Relaxed structures: amorphous SiO2/HfO2 with an oxide layer of 75% Ba and 25% Mo

Each slab has the added oxide between SiO2 below and HfO2 above. Learned potentials melted, quenched and relaxed it. DFT then relaxed only its middle, for up to 12 steps.

A slab (Ba6Hf24Mo2O108Si24), relaxed in r2SCAN:
164
Lattice="10.5 0 0 0 10.5 0 0 0 30" pbc="T T F"
O 3.771 7.743 5.323
O 9.585 5.311 5.426
O 9.465 2.635 5.549
O 9.933 0.17 5.601
O 1.26 6.575 5.6
O 5.697 9.625 5.603
O 1.648 9.165 5.7
O 7.476 1.032 5.963
Si 2.315 7.725 6.019
O 9.752 8.157 5.979
O 6.062 6.858 6.094
Si 5.131 8.196 6.109
Si 10.224 6.617 6.164
Si 9.016 1.282 6.317
O 4.958 1.707 6.3
Si 0.182 9.459 6.316
Si 6.038 0.501 6.426
Si 9.757 3.975 6.354
O 5.662 4.224 6.668
O 0.708 3.971 7.071
Si 4.71 3.021 7.238
O 3.136 3.356 7.266
Si 5.891 5.716 7.268
O 8.655 4.036 7.543
O 2.402 7.455 7.629
O 9.818 6.382 7.736
O 4.741 8.423 7.68
O 9.345 1.273 7.938
O 0.458 9.829 7.892
O 6.136 0.165 7.986
Si 1.774 3.389 8.136
O 4.539 5.926 8.159
O 7.151 5.95 8.257
Si 8.667 5.42 8.377
Si 3.788 7.325 8.436
O 1.317 1.88 8.567
Si 0.189 0.711 8.726
O 5.104 2.772 8.782
O 1.872 4.282 9.491
Si 6.327 10.372 9.581
O 9.233 4.915 9.766
O 3.474 7.865 9.952
O 7.39 9.17 9.988
Si 5.809 2.69 10.227
O 4.88 10.026 10.218
O 0.05 0.476 10.306
O 6.712 1.328 10.256
O 6.662 4.07 10.399
O 9.344 7.23 10.93
Si 3.678 9.206 10.899
O 6.741 6.777 10.99
Si 1.724 4.038 11.096
Si 7.827 8.041 11.136
O 2.399 10.239 11.105
Si 9.527 5.62 11.152
O 1.542 2.446 11.362
Si 1.165 0.825 11.477
O 4.762 2.715 11.464
Si 6.75 5.238 11.523
O 0.426 4.945 11.661
O 3.003 4.569 11.909
O 8.301 5.083 12.107
O 4.099 8.648 12.387
Si 4.321 3.843 12.589
O 5.554 4.983 12.59
O 7.971 8.596 12.591
O 0.533 0.696 12.923
O 4.521 0.507 13.377
Ba 0.189 8.403 13.496
O 6.738 2.509 13.792
Ba 9.288 3.223 13.791
Si 3.873 9.489 13.789
O 4.003 3.281 14.041
O 2.362 9.555 14.195
Mo 6.035 1.034 14.357
O 7.349 10.449 14.389
O 8.312 5.494 14.685
O 0.953 6.356 14.743
Ba 6.897 7.636 14.708
Ba 2.129 1.468 14.967
O 4.826 9.186 15.065
O 0.555 3.513 15.803
O 9.463 8.616 15.931
O 5.547 1.202 16.102
Si 8.187 5.144 16.232
Hf 0.866 5.423 16.338
O 10.113 0.828 16.425
O 8.366 3.524 16.352
Ba 4.917 3.882 16.517
O 6.751 5.656 16.826
O 9.416 5.9 17.039
O 2.728 5.371 17.121
Hf 5.067 9.869 17.13
O 3.157 0.071 17.183
O 6.08 8.211 17.196
Mo 9.368 9.837 17.156
O 7.71 10.257 17.447
Hf 9.911 2.692 17.453
O 0.176 4.297 18.462
O 1.066 1.94 18.638
O 4.127 2.494 18.578
Hf 6.347 6.78 18.639
O 4.142 7.688 18.642
O 8.454 2.29 18.716
O 10.247 9.581 18.745
O 0.985 6.994 18.771
O 8.146 7.615 18.76
Hf 2.8 1.014 18.916
Hf 2.917 6.106 18.943
O 4.839 5.177 19.171
Hf 9.473 6.129 19.221
O 5.043 10.261 19.174
O 7.623 5.141 19.345
O 2.446 9.896 20.082
O 2.508 4.622 20.223
Hf 0.958 8.473 20.202
Ba 7.788 9.953 20.179
Hf 0.827 3.383 20.285
Hf 8.084 3.425 20.305
Hf 4.359 3.509 20.259
Hf 4.28 8.773 20.312
O 5.995 7.706 20.599
O 6.198 2.614 20.741
O 9.764 4.722 20.692
O 2.722 2.166 20.777
O 2.669 7.424 20.778
O 9.809 7.537 20.789
O 9.731 2.154 20.88
O 0.926 3.473 22.436
O 4.432 3.473 22.43
O 7.93 3.474 22.433
O 0.931 8.724 22.447
O 4.433 8.725 22.447
O 7.935 8.727 22.448
O 0.93 0.947 22.634
O 4.431 0.945 22.633
O 7.931 0.946 22.641
O 0.932 6.198 22.634
O 4.432 6.199 22.63
O 7.931 6.201 22.635
Hf 2.681 2.063 22.917
Hf 6.181 2.061 22.918
Hf 9.68 2.064 22.922
Hf 2.683 7.316 22.927
Hf 6.182 7.316 22.927
Hf 9.682 7.317 22.929
Hf 0.931 4.727 24.021
Hf 4.431 4.726 24.015
Hf 7.929 4.725 24.019
Hf 0.931 9.98 24.029
Hf 4.43 9.98 24.03
Hf 7.931 9.978 24.033
O 2.682 3.434 24.386
O 6.18 3.432 24.387
O 9.677 3.434 24.394
O 2.683 5.874 24.448
O 6.179 5.873 24.448
O 9.681 5.874 24.448
O 2.681 8.686 24.401
O 6.183 8.684 24.402
O 9.684 8.686 24.404
O 2.681 0.63 24.451
O 6.178 0.627 24.454
O 9.682 0.629 24.455

A slab (Ba6Hf24Mo2O108Si24), relaxed in r2SCAN:
164
Lattice="10.5 0 0 0 10.5 0 0 0 30" pbc="T T F"
O 0.125 0.099 5.277
O 0.422 7.996 5.334
O 2.744 9.601 5.484
O 8.546 9.056 5.58
O 8.246 1.367 5.701
Si 1.164 9.407 5.742
O 8.871 6.288 5.844
O 7.656 3.997 5.885
Si 9.131 0.048 5.983
Si 9.46 7.758 6.064
O 4.395 0.877 6.433
O 6.388 6.367 6.421
O 4.925 8.612 6.498
Si 7.702 5.45 6.62
Si 7.792 2.586 6.691
Si 3.871 9.848 6.668
O 3.899 6.18 7.141
O 3.931 3.467 7.245
Si 5.206 7.167 7.181
O 6.352 2.299 7.344
O 1.158 9.436 7.354
Si 4.771 2.083 7.477
O 9.299 10.493 7.613
O 9.624 7.905 7.7
O 8.867 2.793 7.902
Si 3.706 4.853 8.077
O 7.91 5.144 8.225
Si 10.282 9.322 8.16
O 3.472 9.816 8.256
O 5.641 7.363 8.746
O 2.251 5.004 8.775
O 4.45 1.598 8.99
Si 8.786 3.986 9.013
O 10.272 4.435 9.293
O 4.755 5.02 9.377
Si 3.603 0.288 9.529
O 10.383 9.354 9.762
O 2.172 0.88 9.988
Si 1.189 4.786 10.002
Si 5.316 6.441 9.99
O 8.011 3.488 10.32
O 1.6 3.309 10.746
O 10.237 1.253 10.822
O 4.136 9.983 10.828
O 6.627 6.344 10.928
O 4.285 7.332 10.854
Si 1.27 1.765 10.987
O 1.067 5.822 11.139
Si 9.967 10.143 11.1
O 8.433 9.929 11.524
Si 7.399 3.089 11.729
Si 4.559 8.686 11.724
O 6.624 1.752 12.009
O 6.115 8.934 12.131
O 6.328 4.247 12.195
O 0.431 9.754 12.356
Si 6.65 5.824 12.463
O 1.666 1.512 12.582
Ba 4.115 3.046 12.612
Si 7.52 9.4 12.752
O 8.555 3.062 12.948
O 8.117 5.86 13.076
O 3.748 8.28 13.081
O 3.256 5.455 13.252
Ba 0.77 4.748 13.418
Si 0.844 0.343 13.499
O 4.403 0.531 13.464
O 5.603 6.468 13.505
O 8.308 8.326 13.629
Si 3.98 6.768 13.758
O 7.305 0.05 13.94
Mo 7.635 1.863 14.086
O 10.127 1.005 14.276
Si 8.612 6.855 14.309
O 6.13 2.578 14.537
O 10.105 6.473 14.619
O 1.93 10.229 14.573
Mo 3.674 0.319 14.987
O 3.738 7.094 15.351
O 3.487 2.011 15.545
O 7.726 6.705 15.638
O 8.37 2.177 15.659
O 0.556 3.15 16.049
O 4.823 10.029 16.001
O 2.54 4.979 16.134
Hf 10.243 1.308 16.498
O 10.133 9.805 16.464
Si 2.724 6.531 16.552
O 1.286 7.21 16.661
Ba 7.576 9.041 16.818
Ba 5.739 5.612 16.904
Hf 2.363 3.191 17.06
Ba 9.718 5.251 17.095
Ba 6.11 1.918 17.479
O 1.498 1.308 17.614
Hf 0.542 8.692 17.811
O 4.219 3.618 17.933
O 8.927 1.3 17.99
O 3.527 6.736 17.962
O 7.421 4.064 18.227
O 9.361 7.627 18.281
O 2.415 9.254 18.313
O 6.645 7.397 18.361
O 1.802 3.939 18.793
O 3.931 0.83 18.992
O 6.878 0.336 19.394
O 0.065 10.018 19.411
Hf 1.89 0.592 19.563
O 1.048 7.535 19.714
Hf 3 7.843 19.664
O 10.123 5.224 19.837
Hf 8.932 0.677 19.883
Hf 3.916 4.029 19.912
O 5.482 5.445 20.028
O 0.216 1.952 20.133
Hf 7.109 4.033 20.114
O 4.986 8.804 20.131
O 5.525 2.72 20.209
Hf 9.666 7.183 20.197
Hf 6.404 7.394 20.211
Hf 5.157 0.373 20.354
Hf 0.791 3.805 20.504
O 8.127 8.807 20.641
O 8.152 2.386 20.745
O 2.684 2.452 20.719
O 2.751 5.583 20.703
O 7.918 5.939 20.745
O 2.641 9.552 20.776
O 4.219 0.498 22.341
O 4.219 4.005 22.346
O 4.219 7.498 22.343
O 9.472 0.5 22.352
O 9.471 4.002 22.353
O 9.472 7.497 22.352
O 1.692 0.498 22.538
O 6.944 0.5 22.542
O 1.69 4.002 22.533
O 6.945 4 22.543
O 1.689 7.496 22.539
O 6.943 7.5 22.545
Hf 8.062 2.249 22.833
Hf 2.808 2.251 22.82
Hf 2.81 5.75 22.825
Hf 8.061 5.752 22.836
Hf 2.807 9.248 22.822
Hf 8.059 9.25 22.835
Hf 0.227 0.498 23.933
Hf 5.47 0.498 23.927
Hf 0.227 3.999 23.934
Hf 5.473 4 23.93
Hf 0.225 7.497 23.937
Hf 5.469 7.499 23.931
O 9.431 2.25 24.307
O 1.374 2.252 24.35
O 4.177 2.251 24.295
O 4.175 5.758 24.304
O 9.429 5.755 24.313
O 4.176 9.251 24.295
O 9.432 9.251 24.306
O 6.618 2.249 24.354
O 1.373 5.745 24.357
O 6.617 5.748 24.358
O 1.375 9.246 24.356
O 6.618 9.25 24.358

A slab (Ba6Hf24Mo2O108Si24), relaxed in r2SCAN:
164
Lattice="10.5 0 0 0 10.5 0 0 0 30" pbc="T T F"
O 7.008 1.477 5.269
O 7.602 4.289 5.302
O 7.91 9.407 5.355
O 3.692 1.853 5.47
O 8.846 6.849 5.528
O 3.615 4.779 5.57
O 2.352 7.379 5.645
O 5.194 10.15 5.673
O 0.074 8.82 5.878
Si 6.789 10.482 5.914
Si 7.038 2.917 6.039
O 2.514 9.981 5.971
Si 9.007 8.393 6.08
Si 3.836 0.393 6.223
Si 3.943 3.288 6.224
Si 7.943 5.652 6.175
Si 2.973 6.073 6.392
Si 1.629 8.667 6.366
O 6.534 6.389 6.487
O 5.534 3.272 6.58
O 1.665 5.462 7.144
O 8.116 2.613 7.205
O 4.109 6.675 7.398
O 2.869 3.189 7.454
O 8.678 5.124 7.539
O 6.96 10.434 7.534
O 8.649 8.45 7.679
O 3.984 0.674 7.829
O 0.127 3.354 7.757
Si 5.672 6.67 7.818
Si 1.584 4.051 7.922
O 1.655 8.47 7.992
Si 9.042 3.619 8.053
O 6.181 8.06 8.514
Si 7.398 9.168 8.455
O 5.913 5.393 8.786
Si 3.969 0.502 9.451
O 1.464 4.346 9.544
Si 1.677 8.793 9.556
O 9.259 3.677 9.699
O 7.798 9.828 9.85
O 2.794 9.932 9.858
O 0.184 9.215 10.063
O 5.342 10.417 10.127
O 3.753 1.936 10.16
O 7.152 2.023 10.177
O 2.021 7.391 10.345
Si 0.098 4.233 10.414
Si 5.891 5.406 10.431
Si 6.863 0.539 10.491
O 7.525 5.441 10.746
O 10.239 5.868 10.852
O 5.327 3.966 11.002
O 5.195 6.629 11.126
O 8.591 7.816 11.32
Si 4.231 2.827 11.446
Si 9.871 8.855 11.432
Si 1.124 6.749 11.527
Si 8.614 6.22 11.653
O 0.36 3.567 11.849
O 2.951 3.581 11.993
O 7.03 0.252 12.104
O 9.504 10.159 12.232
O 0.426 7.955 12.303
Ba 7.543 3.185 12.527
O 1.81 5.706 12.47
Ba 5.413 8.611 12.478
O 4.84 1.958 12.687
Si 1.662 4.087 12.77
O 8.594 5.64 13.095
Si 8.286 0.12 13.199
O 2.38 1.248 13.381
O 8.708 1.452 13.925
Mo 3.866 1.016 14.235
O 7.618 9.501 14.181
O 1.483 3.815 14.298
O 3.78 9.74 14.309
O 10.408 9.399 14.777
O 5.836 0.814 14.868
O 1.213 7.007 15.038
Si 6.731 10.133 15.462
Ba 0.313 1.481 15.616
O 3.412 1.796 15.778
Mo 0.125 8.121 15.911
O 9.986 3.849 16.08
O 5.996 8.797 16.059
Hf 1.224 4.789 16.152
O 3.299 4.937 16.217
O 8.915 7.586 16.25
Ba 3.693 7.553 16.483
Ba 7.813 4.813 16.554
O 7.718 10.441 16.735
O 5.824 3.233 16.964
Hf 3.942 3.313 17.302
O 0.741 6.389 17.339
O 0.854 9.157 17.251
O 1.618 3.388 17.622
Hf 7.495 8.494 17.569
O 6.513 6.755 17.768
O 10.363 1.212 18.691
O 4.125 1.722 18.709
Ba 6.724 1.622 18.868
O 4.081 4.712 18.92
O 9.44 4.775 18.884
O 4.267 7.79 18.94
O 9.305 8.135 18.851
Hf 0.2 6.472 19.225
Hf 0.343 3.111 19.298
Hf 0.324 9.838 19.28
Hf 5.543 6.1 19.407
O 7.062 9.286 19.351
O 6.737 4.338 19.548
O 1.397 7.924 19.874
O 2.138 10.247 19.927
O 1.321 5.031 19.971
O 1.917 2.656 20.447
Hf 3.409 1.247 20.485
Hf 3.26 8.395 20.499
Hf 8.304 4.809 20.611
Hf 8.234 8.296 20.648
Hf 3.087 4.461 20.653
O 7.006 6.644 20.683
O 9.52 3.176 20.936
O 4.115 6.379 21.043
O 9.528 6.536 21.013
O 9.689 9.752 20.954
O 4.412 2.964 21.128
O 4.412 10.005 21.063
O 3.125 1.237 22.721
O 8.374 1.22 22.721
O 3.125 4.731 22.715
O 8.375 4.72 22.715
O 3.124 8.239 22.718
O 8.375 8.223 22.719
O 0.404 1.23 22.917
O 5.654 1.228 22.914
O 0.404 4.727 22.916
O 5.654 4.728 22.91
O 0.402 8.232 22.918
O 5.654 8.231 22.913
Hf 4.539 2.978 23.2
Hf 9.79 2.977 23.202
Hf 4.542 6.479 23.196
Hf 9.792 6.477 23.201
Hf 4.537 9.98 23.203
Hf 9.788 9.979 23.205
Hf 1.875 1.232 24.308
Hf 7.123 1.223 24.305
Hf 1.879 4.73 24.303
Hf 7.127 4.723 24.3
Hf 1.877 8.233 24.305
Hf 7.125 8.223 24.303
O 0.729 2.982 24.733
O 3.172 2.986 24.676
O 5.978 2.976 24.728
O 8.419 2.971 24.673
O 0.734 6.482 24.728
O 3.175 6.483 24.669
O 5.981 6.476 24.724
O 8.424 6.467 24.674
O 0.727 9.985 24.734
O 3.17 9.984 24.678
O 5.977 9.976 24.731
O 8.419 9.968 24.679

A slab (Ba6Hf24Mo2O108Si24), relaxed in r2SCAN:
164
Lattice="10.5 0 0 0 10.5 0 0 0 30" pbc="T T F"
O 0.666 5.363 5.226
O 9.705 2.914 5.307
O 2.442 7.147 5.595
O 10.183 0.298 5.734
O 4.953 0.424 5.666
O 7.594 1.298 5.745
O 0.193 8.203 5.832
O 2.316 9.972 5.832
Si 10.303 4.247 6.041
Si 0.956 6.766 6.049
Si 9.18 1.547 6.084
O 4.221 5.457 6.074
O 5.508 2.968 6.201
Si 6.073 1.426 6.348
O 6.653 5.391 6.339
O 4.506 8.368 6.294
Si 0.749 9.684 6.298
Si 3.874 9.891 6.369
O 9.153 5.271 6.5
Si 3.725 6.947 6.531
Si 5.353 4.503 6.718
Si 7.882 5.614 7.344
O 0.578 3.699 7.362
O 0.909 6.389 7.648
O 9.308 1.839 7.683
O 6.154 0.969 7.914
O 0.769 9.697 7.931
O 3.804 10.355 7.933
O 7.91 7.113 7.995
O 3.369 6.848 8.127
O 5.13 4.514 8.339
Si 10.492 2.656 8.458
O 7.689 4.542 8.565
O 1.204 1.643 8.836
Si 2.011 6.292 8.834
Si 4.909 0.551 8.883
Si 0.821 0.116 9.261
Si 6.317 4.637 9.426
O 2.216 4.833 9.541
O 4.35 1.865 9.639
Si 7.701 7.152 9.606
O 9.913 3.418 9.75
O 9.821 0.246 9.894
O 6.415 6.172 10.047
O 1.508 7.244 10.052
O 7.475 8.641 10.053
O 5.471 10.128 10.099
O 9.014 6.579 10.339
O 1.813 10.146 10.425
O 6.114 3.598 10.624
Si 4.87 2.525 11.041
Si 6.698 9.655 11.036
Si 2.381 4.452 11.118
Si 10.027 3.428 11.362
O 3.714 3.641 11.433
Si 9.415 0.463 11.452
O 7.83 0.185 11.553
O 1.088 3.719 11.725
Si 1.577 7.137 11.673
Si 9.184 6.24 11.916
O 9.591 2.007 11.953
O 9.138 4.614 12.022
O 2.597 5.868 11.951
Si 1.612 10.019 12.072
O 5.284 1.633 12.244
O 0.153 6.75 12.344
O 2.147 8.467 12.333
O 10.461 10.056 12.293
O 6.189 8.856 12.366
Ba 5.376 5.584 12.677
O 7.978 6.907 12.756
O 2.438 0.537 12.91
Si 7.115 8.124 13.595
Ba 4.49 0.183 14.151
O 6.995 4.152 14.2
O 6.007 7.32 14.438
O 8.069 9.084 14.375
O 4.343 4.394 14.824
O 1.36 8.841 15.073
Mo 5.875 3.758 15.474
O 1.087 1.04 15.715
O 5.83 1.995 15.67
Ba 1.41 3.752 15.862
Ba 8.115 0.549 16.08
Mo 1.264 9.935 16.389
Ba 8.535 7.161 16.587
Ba 4.364 7.168 16.655
O 6.394 4.676 16.913
O 10.059 4.911 16.983
O 6.576 9.347 17.047
O 10.079 9.514 17.044
O 2.982 9.709 17.002
O 2.804 5.164 17.22
O 8.303 0.426 18.745
O 1.238 0.492 18.699
O 4.75 0.423 18.846
O 4.792 3.194 18.839
O 8.191 3.155 18.785
O 1.263 3.419 18.791
O 8.119 5.724 18.795
O 4.895 5.752 18.845
O 1.296 8.444 18.84
Hf 9.822 4.424 18.856
O 4.668 8.405 18.891
O 8.371 8.383 18.904
Hf 3.178 4.471 18.999
Hf 6.474 9.712 18.987
Hf 6.503 4.497 19.189
Hf 3.037 9.825 19.172
Hf 10.004 9.77 19.194
O 10.231 6.017 20.088
Hf 1.246 1.972 20.32
O 2.857 6.02 20.271
Hf 4.776 1.823 20.365
Hf 8.257 1.823 20.355
Hf 4.794 7.098 20.402
Hf 8.263 7.064 20.378
Hf 1.281 7.251 20.429
O 6.539 0.728 20.549
O 10.038 0.739 20.6
O 2.955 0.771 20.591
O 6.528 5.928 20.704
O 6.515 8.446 20.749
O 6.517 3.241 20.824
O 3 3.259 20.808
O 9.988 3.257 20.768
O 3.027 8.535 20.855
O 10.026 8.495 20.858
O 1.259 2.107 22.5
O 4.762 2.104 22.496
O 8.26 2.108 22.495
O 1.268 7.357 22.482
O 4.762 7.356 22.493
O 8.261 7.358 22.486
O 1.267 4.632 22.685
O 4.764 4.632 22.686
O 8.265 4.635 22.683
O 1.265 9.887 22.679
O 4.766 9.883 22.692
O 8.263 9.886 22.686
Hf 3.015 3.517 22.979
Hf 6.515 3.518 22.975
Hf 10.013 3.52 22.98
Hf 3.014 8.769 22.971
Hf 6.515 8.77 22.977
Hf 10.014 8.773 22.965
Hf 1.264 0.852 24.08
Hf 4.765 0.855 24.081
Hf 8.264 0.857 24.079
Hf 1.267 6.109 24.069
Hf 4.766 6.103 24.076
Hf 8.266 6.108 24.071
O 6.512 2.149 24.45
O 3.009 7.401 24.446
O 6.518 7.398 24.448
O 10.016 7.404 24.436
O 3.014 2.149 24.455
O 10.008 2.153 24.457
O 3.017 4.958 24.501
O 6.515 4.957 24.499
O 10.016 4.963 24.499
O 3.011 10.206 24.5
O 6.517 10.207 24.507
O 10.017 10.209 24.497

A slab (Ba6Hf24Mo2O108Si24), relaxed in r2SCAN:
164
Lattice="10.5 0 0 0 10.5 0 0 0 30" pbc="T T F"
O 9.567 7.525 5.089
O 6.724 8.22 5.068
O 1.742 6.793 5.545
O 4.538 7.1 5.589
Si 8.147 7.855 5.857
Si 5.357 8.448 6.006
Si 0.199 6.823 6.068
O 7.968 3.675 6.238
O 10.166 5.298 6.317
Si 3.17 6.574 6.317
O 4.016 9.436 6.348
O 6.979 1.038 6.53
O 5.403 3.307 6.518
O 3.407 5.007 6.569
O 8.493 9.266 6.639
O 7.877 6.436 6.702
Si 6.842 2.643 6.866
Si 8.683 5.002 6.923
O 6.141 8.973 7.363
Si 7.304 10.127 7.351
Si 4.506 4.257 7.485
O 0.11 7.643 7.47
O 3.148 7.397 7.722
Si 3.329 9.028 7.797
O 1.824 9.548 8.046
O 5.345 5.358 8.398
O 6.963 2.756 8.476
O 3.683 3.305 8.496
O 8.854 4.557 8.497
Si 0.592 8.653 8.633
O 7.638 0.006 8.877
O 9.391 1.949 9.123
O 4.172 9.455 9.113
O 10.077 9.801 9.117
Si 8.366 3.216 9.253
Si 9.018 0.414 9.563
Si 5.3 5.705 9.974
O 1.035 7.891 9.961
Si 3.445 3.341 10.161
Si 5.011 8.729 10.328
O 4.496 7.121 10.36
O 6.803 5.867 10.509
O 6.624 8.444 10.526
O 4.646 4.417 10.706
O 3.796 1.825 10.765
O 8.363 3.519 10.836
O 2.169 3.927 10.86
O 8.671 0.361 11.154
Si 7.173 7.162 11.426
O 8.806 7.208 11.506
Si 1.117 8.425 11.471
O 4.889 9.917 11.453
O 0.422 9.903 11.743
O 2.632 8.619 11.934
Si 4.288 0.865 11.958
Si 9.773 0.446 12.335
O 0.725 7.027 12.269
Si 8.907 3.459 12.351
O 9.87 2.097 12.593
O 5.562 1.574 12.693
Si 9.721 6.589 12.692
O 9.561 4.945 12.808
Ba 3.084 5.424 12.804
O 6.598 7.093 12.906
O 3.221 0.345 13.109
O 7.597 3.364 13.283
Si 2.794 9.265 13.466
O 9.341 10.189 13.722
Si 6.224 2.59 13.836
Ba 6.317 9.525 13.904
O 9.545 7.499 14.068
O 1.275 9.146 14.148
O 3.797 8.336 14.229
O 5.204 3.752 14.278
Si 10.181 9.005 14.58
O 6.754 1.644 15.017
O 1.611 5.119 15.095
Ba 6.93 5.582 15.285
O 4.82 10.34 15.879
O 1.707 2.439 16.033
O 5.922 7.845 16.101
O 10.055 9.137 16.133
Mo 1.562 4.084 16.538
Ba 4.717 2.355 16.721
Ba 1.658 7.597 16.805
Ba 8.629 1.822 16.886
Mo 5.331 9.169 17.095
O 10.433 4.422 17.246
O 6.821 4.006 17.27
O 3.127 4.57 17.318
O 6.836 10.146 17.508
O 3.497 9.109 17.623
O 5.516 8.413 18.944
O 4.901 3.232 19.119
O 1.56 3.348 19.128
O 8.688 3.25 19.101
O 4.933 0.476 19.243
Hf 6.814 4.457 19.216
O 5.063 5.754 19.222
O 8.544 5.777 19.21
O 1.548 5.904 19.159
O 1.381 8.585 19.168
O 1.489 0.576 19.273
O 8.667 0.608 19.256
O 8.633 8.593 19.279
Hf 3.314 4.548 19.536
Hf 10.287 4.536 19.483
Hf 3.143 9.855 19.513
Hf 6.961 9.781 19.607
Hf 10.281 9.75 19.74
Hf 5.016 1.924 20.717
Hf 5.166 7.135 20.698
Hf 8.536 7.125 20.748
Hf 1.557 7.178 20.739
O 3.389 8.305 20.745
Hf 1.551 2.005 20.754
Hf 8.569 2.01 20.756
O 6.79 3.064 20.762
O 3.286 3.11 21.012
O 10.32 3.13 20.997
O 10.328 5.81 21.147
O 6.824 8.342 21.059
O 10.323 8.328 21.139
O 3.259 0.586 21.211
O 6.82 0.592 21.178
O 3.285 5.825 21.174
O 6.816 5.814 21.163
O 10.304 0.594 21.252
O 1.553 1.722 22.873
O 5.065 1.724 22.87
O 8.559 1.729 22.87
O 1.562 6.972 22.866
O 5.057 6.974 22.868
O 8.557 6.977 22.865
O 1.559 4.442 23.061
O 5.058 4.445 23.058
O 8.558 4.45 23.066
O 1.556 9.695 23.063
O 5.058 9.696 23.067
O 8.557 9.7 23.062
Hf 3.308 5.561 23.349
Hf 6.807 5.563 23.348
Hf 10.31 5.561 23.348
Hf 3.307 0.309 23.353
Hf 6.808 0.315 23.355
Hf 10.307 0.315 23.354
Hf 8.557 8.227 24.45
Hf 1.557 2.976 24.456
Hf 5.059 2.977 24.453
Hf 8.558 2.977 24.457
Hf 1.557 8.222 24.451
Hf 5.057 8.224 24.454
O 3.31 1.68 24.823
O 6.812 1.682 24.831
O 10.305 1.681 24.831
O 3.308 6.928 24.823
O 6.807 6.931 24.823
O 10.31 6.931 24.82
O 3.309 4.122 24.879
O 6.806 4.125 24.877
O 10.309 4.124 24.88
O 3.304 9.371 24.882
O 6.808 9.373 24.88
O 10.306 9.372 24.878

A slab (Ba6Hf24Mo2O108Si24), relaxed in r2SCAN:
164
Lattice="10.5 0 0 0 10.5 0 0 0 30" pbc="T T F"
O 8.241 4.316 5.16
O 5.349 4.508 5.293
O 0.232 5.026 5.28
O 10.277 2.437 5.682
O 2.716 5.594 5.694
O 0.695 7.567 5.75
Si 9.689 3.949 5.866
O 0.072 10.287 5.928
Si 6.854 4.629 5.975
O 8.18 1.117 6.122
Si 1.188 6.043 6.097
O 2.595 9.152 6.109
Si 3.985 4.705 6.219
O 5.634 1.477 6.342
Si 0.996 9.025 6.417
Si 9.772 1.103 6.48
O 3.477 3.138 6.457
O 6.851 6.189 6.485
O 5.046 8.304 6.922
Si 7.044 1.832 7.037
O 6.988 3.467 7.127
Si 4.295 1.884 7.154
Si 3.743 9.258 7.258
Si 5.669 6.847 7.424
O 3.729 0.395 7.472
O 9.613 4.097 7.493
O 4.532 5.652 7.469
O 0.929 5.877 7.708
O 0.747 9.041 8.027
O 9.845 1.242 8.132
O 7.288 1.22 8.533
O 4.702 2.615 8.539
Si 10.188 5.199 8.532
O 3.22 8.6 8.651
O 8.946 6.193 8.816
O 6.398 7.083 8.849
Si 1.771 8.925 9.243
Si 8.757 1.051 9.303
Si 7.661 6.591 9.737
O 10.495 4.45 9.935
Si 4.171 3.058 10.03
O 1.366 7.662 10.111
O 8.976 10.154 10.128
O 1.826 10.267 10.088
O 3.079 4.242 10.228
O 8.898 2.288 10.33
O 1.01 2.143 10.504
O 3.614 1.639 10.64
O 7.074 5.401 10.651
O 8.043 7.802 10.721
Si 10.241 3.111 10.86
Si 2.11 1.088 10.954
O 5.462 3.438 10.979
Si 8.874 9.016 11.366
Si 5.878 4.925 11.646
O 4.491 5.814 11.64
Si 3.029 5.021 11.736
Si 1.292 7.662 11.714
Ba 6.107 0.871 11.977
O 1.74 6.101 11.993
O 10.296 8.35 11.962
O 10.118 3.274 12.422
O 2.008 0.654 12.503
O 2.352 8.534 12.532
O 8.124 9.743 12.568
O 2.901 3.98 12.908
O 6.418 4.923 13.145
O 4.376 10.094 13.248
Si 2.787 9.901 13.361
O 7.296 2.498 13.582
Ba 10.038 0.732 13.816
Ba 0.746 4.626 14.158
Mo 7.154 3.862 14.701
Ba 6.044 8.003 14.789
O 2.079 9.991 14.777
O 8.405 5.182 14.918
O 5.528 3.885 15.56
O 0.666 2.034 15.8
Ba 3.505 1.587 15.959
O 8.056 2.905 15.986
O 4.313 6.727 15.997
O 4.642 9.715 16.212
O 9.792 10.284 16.215
O 0.156 4.494 16.585
O 9.445 7.503 16.672
O 7.082 9.204 17.041
Hf 4.779 5.25 17.076
O 6.913 5.726 17.145
Hf 9.024 5.672 17.106
Mo 0.189 0.968 17.159
O 6.053 1.158 17.21
O 2.768 4.645 17.276
Ba 2.548 8.42 17.27
Si 5.724 10.064 17.346
O 1.841 0.497 17.628
Si 1.227 4.509 17.832
Hf 7.424 2.466 17.86
O 9.394 1.75 18.194
Hf 8.687 8.696 18.19
O 5.939 3.763 18.509
O 0.541 5.858 18.515
O 8.525 4.182 18.634
O 10.358 9.738 18.731
O 5.041 9.77 18.787
O 1.108 3.245 18.853
O 4.968 6.236 18.895
O 8.473 6.813 18.989
Hf 6.94 5.529 19.307
O 3.79 2.783 19.618
O 7.312 1.921 19.814
O 7.641 9.366 19.785
O 2.275 7.493 19.861
Hf 5.579 2.948 20.476
Hf 8.915 3.094 20.53
Hf 0.652 6.366 20.475
O 1.902 0.905 20.637
Hf 2.189 2.892 20.577
Hf 3.793 6.443 20.595
Hf 5.926 9.786 20.558
Hf 0.414 10.169 20.603
O 7.288 4.287 20.842
O 2.203 5.053 20.756
O 9.848 1.293 21.079
O 10.12 4.622 21.071
O 4.853 4.758 21.133
O 4.982 8.099 21.097
O 10.447 8.193 21.093
O 5.201 1.086 21.157
O 3.43 2.942 22.737
O 8.679 2.936 22.738
O 3.429 6.437 22.737
O 8.678 6.439 22.737
O 3.428 9.936 22.736
O 8.678 9.938 22.738
O 0.709 2.937 22.933
O 5.958 2.937 22.935
O 0.707 6.433 22.934
O 5.957 6.439 22.932
O 0.705 9.936 22.934
O 5.958 9.938 22.934
Hf 4.846 1.187 23.218
Hf 10.094 1.187 23.22
Hf 4.844 4.688 23.22
Hf 10.094 4.684 23.22
Hf 4.844 8.188 23.219
Hf 10.093 8.184 23.219
Hf 2.182 2.936 24.323
Hf 7.431 2.937 24.324
Hf 2.181 6.434 24.323
Hf 7.43 6.437 24.322
Hf 2.18 9.935 24.321
Hf 7.432 9.937 24.325
O 1.037 1.187 24.746
O 3.478 1.188 24.689
O 6.286 1.187 24.749
O 8.729 1.19 24.695
O 1.035 4.685 24.75
O 3.478 4.69 24.696
O 6.284 4.689 24.747
O 8.725 4.688 24.692
O 1.037 8.185 24.744
O 3.479 8.187 24.694
O 6.287 8.189 24.746
O 8.729 8.187 24.696
